Relaxed structures: BeSc2P2Se

In BeSc2P2Se, every Se atom was replaced by S or Te. Each began in the structure of BeSc2P2Se, and the atoms and the lattice relaxed within its symmetry.

BeSc2P2Se (P-6m2), unstable to distortion according to a learned potential, relaxed in PBEsol (GPAW):
{"group": "P-6m2", "cell": {"a": 3.886, "c": 9.945}, "sites": [["Be", "1f", "2/3", "1/3", 0.5], ["P", "2i", "2/3", "1/3", 0.3], ["Sc", "2h", "1/3", "2/3", 0.1785], ["Se", "1a", 0, 0, 0]]}

BeSc2P2Se (P-6m2), unstable to distortion according to a learned potential, relaxed in r2SCAN (GPAW):
{"group": "P-6m2", "cell": {"a": 3.939, "c": 9.978}, "sites": [["Be", "1f", "2/3", "1/3", 0.5], ["P", "2i", "2/3", "1/3", 0.3011], ["Sc", "2h", "1/3", "2/3", 0.1809], ["Se", "1a", 0, 0, 0]]}

BeSc2P2S (P-6m2), unstable to distortion according to a learned potential, relaxed in PBEsol (GPAW):
{"group": "P-6m2", "cell": {"a": 3.799, "c": 9.899}, "sites": [["Be", "1f", "2/3", "1/3", 0.5], ["P", "2i", "2/3", "1/3", 0.2994], ["S", "1a", 0, 0, 0], ["Sc", "2h", "1/3", "2/3", 0.1707]]}

BeSc2P2Te (P-6m2), unstable to distortion according to a learned potential, relaxed in PBEsol (GPAW):
{"group": "P-6m2", "cell": {"a": 4.024, "c": 10.033}, "sites": [["Be", "1f", "2/3", "1/3", 0.5], ["P", "2i", "2/3", "1/3", 0.3013], ["Sc", "2h", "1/3", "2/3", 0.1922], ["Te", "1a", 0, 0, 0]]}

BeSc2P2Te (P-6m2), unstable to distortion according to a learned potential, relaxed in r2SCAN (GPAW):
{"group": "P-6m2", "cell": {"a": 4.071, "c": 10.108}, "sites": [["Be", "1f", "2/3", "1/3", 0.5], ["P", "2i", "2/3", "1/3", 0.3033], ["Sc", "2h", "1/3", "2/3", 0.1943], ["Te", "1a", 0, 0, 0]]}

BeSc2P2Te (P-6m2), held on the lattice of BeSc2P2Se, relaxed in PBE (Quantum ESPRESSO):
{"group": "P-6m2", "cell": {"a": 3.945, "c": 9.988}, "sites": [["Be", "1f", "2/3", "1/3", 0.5], ["P", "2i", "2/3", "1/3", 0.3042], ["Sc", "2h", "1/3", "2/3", 0.1924], ["Te", "1a", 0, 0, 0]]}

BeSc2P2Te (P-6m2), held on the lattice of BeSc2P2Se, relaxed in PBEsol (GPAW):
{"group": "P-6m2", "cell": {"a": 3.886, "c": 9.945}, "sites": [["Be", "1f", "2/3", "1/3", 0.5], ["P", "2i", "2/3", "1/3", 0.3032], ["Sc", "2h", "1/3", "2/3", 0.19], ["Te", "1a", 0, 0, 0]]}

BeSc2P2Te (P-6m2), held on the lattice of BeSc2P2Se, relaxed in r2SCAN (GPAW):
{"group": "P-6m2", "cell": {"a": 3.939, "c": 9.978}, "sites": [["Be", "1f", "2/3", "1/3", 0.5], ["P", "2i", "2/3", "1/3", 0.3044], ["Sc", "2h", "1/3", "2/3", 0.1922], ["Te", "1a", 0, 0, 0]]}
